Relaxed structures: FrLiZnPo2

In FrLiZnPo2, a fraction x of the Zn atoms was replaced by Cu. Every composition used one cell of 10 atoms with 2 of these sites, and the atoms and the lattice relaxed.

FrLiZnPo2 (I-4m2), relaxed in r2SCAN (our DFT code):
{"group": "I-4m2", "cell": {"a": 4.627, "c": 16.277}, "sites": [["Fr", "2a", 0, 0, 0], ["Li", "2c", 0, 0.5, 0.25], ["Po", "4e", 0, 0, 0.3502], ["Zn", "2d", 0, 0.5, 0.75]]}

FrLiZnPo2 (I-4m2), relaxed in HISS (our DFT code):
{"group": "I-4m2", "cell": {"a": 4.613, "c": 16.191}, "sites": [["Fr", "2a", 0, 0, 0], ["Li", "2c", 0, 0.5, 0.25], ["Po", "4e", 0, 0, 0.3503], ["Zn", "2d", 0, 0.5, 0.75]]}

Fr2Li2ZnCuPo4 (C222), relaxed in PBEsol (our DFT code):
{"group": "C222", "cell": {"a": 6.282, "b": 16.27, "c": 6.282}, "sites": [["Cu", "2d", 0, 0, 0.5], ["Fr", "4k", 0.25, 0.25, 0.7527], ["Li", "2a", 0, 0, 0], ["Li", "2c", 0, 0.5, 0.5], ["Po", "8l", 0.2454, 0.1014, 0.255], ["Zn", "2b", 0, 0.5, 0]]}

Fr2Li2ZnCuPo4 (C222), relaxed in mBEEF (VASP):
{"group": "C222", "cell": {"a": 6.371, "b": 16.712, "c": 6.403}, "sites": [["Cu", "2b", 0, 0.5, 0], ["Fr", "4k", 0.25, 0.25, 0.7475], ["Li", "2a", 0, 0, 0], ["Li", "2c", 0, 0.5, 0.5], ["Po", "8l", 0.2451, 0.4036, 0.245], ["Zn", "2d", 0, 0, 0.5]]}

Fr2Li2ZnCuPo4 (C222), relaxed in HSE06 (our DFT code):
{"group": "C222", "cell": {"a": 6.389, "b": 16.677, "c": 6.388}, "sites": [["Cu", "2d", 0, 0, 0.5], ["Fr", "4k", 0.25, 0.25, 0.7516], ["Li", "2a", 0, 0, 0], ["Li", "2c", 0, 0.5, 0.5], ["Po", "8l", 0.2476, 0.0991, 0.2525], ["Zn", "2b", 0, 0.5, 0]]}

FrLiCuPo2 (I-4m2), relaxed in r2SCAN (our DFT code):
{"group": "I-4m2", "cell": {"a": 4.401, "c": 17.003}, "sites": [["Cu", "2d", 0, 0.5, 0.75], ["Fr", "2a", 0, 0, 0], ["Li", "2c", 0, 0.5, 0.25], ["Po", "4e", 0, 0, 0.3474]]}

FrLiCuPo2 (I-4m2), relaxed in PBEsol (our DFT code):
{"group": "I-4m2", "cell": {"a": 4.306, "c": 16.762}, "sites": [["Cu", "2c", 0, 0.5, 0.25], ["Fr", "2a", 0, 0, 0], ["Li", "2d", 0, 0.5, 0.75], ["Po", "4e", 0, 0, 0.3495]]}

FrLiCuPo2 (I-4m2), relaxed in HISS (our DFT code):
{"group": "I-4m2", "cell": {"a": 4.365, "c": 17.125}, "sites": [["Cu", "2d", 0, 0.5, 0.75], ["Fr", "2a", 0, 0, 0], ["Li", "2c", 0, 0.5, 0.25], ["Po", "4e", 0, 0, 0.3484]]}

FrLiCuPo2 (I-4m2), relaxed in HSE06 (our DFT code):
{"group": "I-4m2", "cell": {"a": 4.376, "c": 17.19}, "sites": [["Cu", "2d", 0, 0.5, 0.75], ["Fr", "2a", 0, 0, 0], ["Li", "2c", 0, 0.5, 0.25], ["Po", "4e", 0, 0, 0.3479]]}
